Relaxed structures: R-3m GaGeTe(0001) on Fm-3m GeTe(111)

2 cells of GaGeTe(0001) on 2 of GeTe(111), with [1-210] along [10-1]; the film is strained by +3.7% and +3.7% in the plane and −2.0% along its normal. The learned potential PET-MAD placed the film on the substrate, for up to three pairs of terminations. DFT then relaxed up to 6 Å on each side of the interface, with the rest of the substrate held and the rest of the film rigid, and the same atoms of each slab alone.

The interface (8 Ga, 22 Ge and 22 Te atoms), relaxed in r2SCAN+rVV10:
52
Lattice="4.2036 0 0 0 7.2808 0 0 0 60.48" pbc="T T F"
Ge 2.116 6.057 7.533
Te 2.106 1.146 8.923
Te 0.015 4.823 8.905
Ge 0.008 0.042 10.458
Ge 2.106 3.708 10.976
Te 0.004 2.41 12.441
Te 2.103 6.015 12.526
Ge 2.102 1.214 14.208
Ge 0 4.854 14.208
Te 0 0 15.924
Te 2.102 3.64 15.924
Ge 0 2.427 17.64
Ge 2.102 6.067 17.64
Te 2.102 1.214 19.356
Te 0 4.854 19.356
Ge 0 0 21.072
Ge 2.102 3.64 21.072
Te 0 2.427 22.788
Te 2.102 6.067 22.788
Ge 2.102 1.214 24.504
Ge 0 4.854 24.504
Te 2.099 3.677 26.207
Te 4.2 0.045 26.254
Ge 2.102 6.017 27.71
Ge 4.197 2.394 28.197
Te 4.194 4.925 29.719
Te 2.096 1.254 29.752
Ge 2.093 3.639 31.022
Te 4.187 2.516 33.421
Te 2.084 6.162 33.391
Ga 2.085 1.291 34.609
Ga 4.186 4.964 34.593
Ge 2.084 1.302 37.045
Ge 4.186 4.942 37.032
Ge 4.186 0.096 37.783
Ge 2.084 3.737 37.783
Ga 4.186 0.094 40.215
Ga 2.084 3.735 40.215
Te 4.184 2.519 41.409
Te 2.082 6.16 41.409
Te 4.189 0.094 44.923
Te 2.087 3.735 44.923
Ga 4.189 2.521 46.117
Ga 2.087 6.161 46.117
Ge 4.187 2.524 48.549
Ge 2.085 6.164 48.549
Ge 2.086 1.31 49.297
Ge 4.187 4.95 49.297
Ga 2.088 1.306 51.728
Ga 4.19 4.947 51.728
Te 4.189 0.091 52.909
Te 2.087 3.732 52.909

The strained slab of R-3m GaGeTe(0001) alone (8 Ga, 8 Ge and 8 Te atoms), relaxed in r2SCAN+rVV10:
24
Lattice="4.2036 0 0 0 7.2808 0 0 0 33.6" pbc="T T F"
Te 4.179 2.525 7.056
Te 2.078 6.166 7.055
Ga 2.079 1.312 8.239
Ga 4.182 4.952 8.238
Ge 2.081 1.308 10.671
Ge 4.182 4.949 10.67
Ge 4.183 0.095 11.419
Ge 2.081 3.735 11.419
Ga 4.182 0.093 13.851
Ga 2.081 3.733 13.851
Te 4.18 2.518 15.044
Te 2.079 6.158 15.044
Te 4.186 0.093 18.559
Te 2.084 3.733 18.559
Ga 4.186 2.52 19.753
Ga 2.084 6.16 19.753
Ge 4.184 2.522 22.185
Ge 2.082 6.163 22.185
Ge 2.082 1.308 22.933
Ge 4.184 4.949 22.933
Ga 2.085 1.305 25.364
Ga 4.187 4.945 25.364
Te 4.186 0.09 26.545
Te 2.084 3.73 26.545
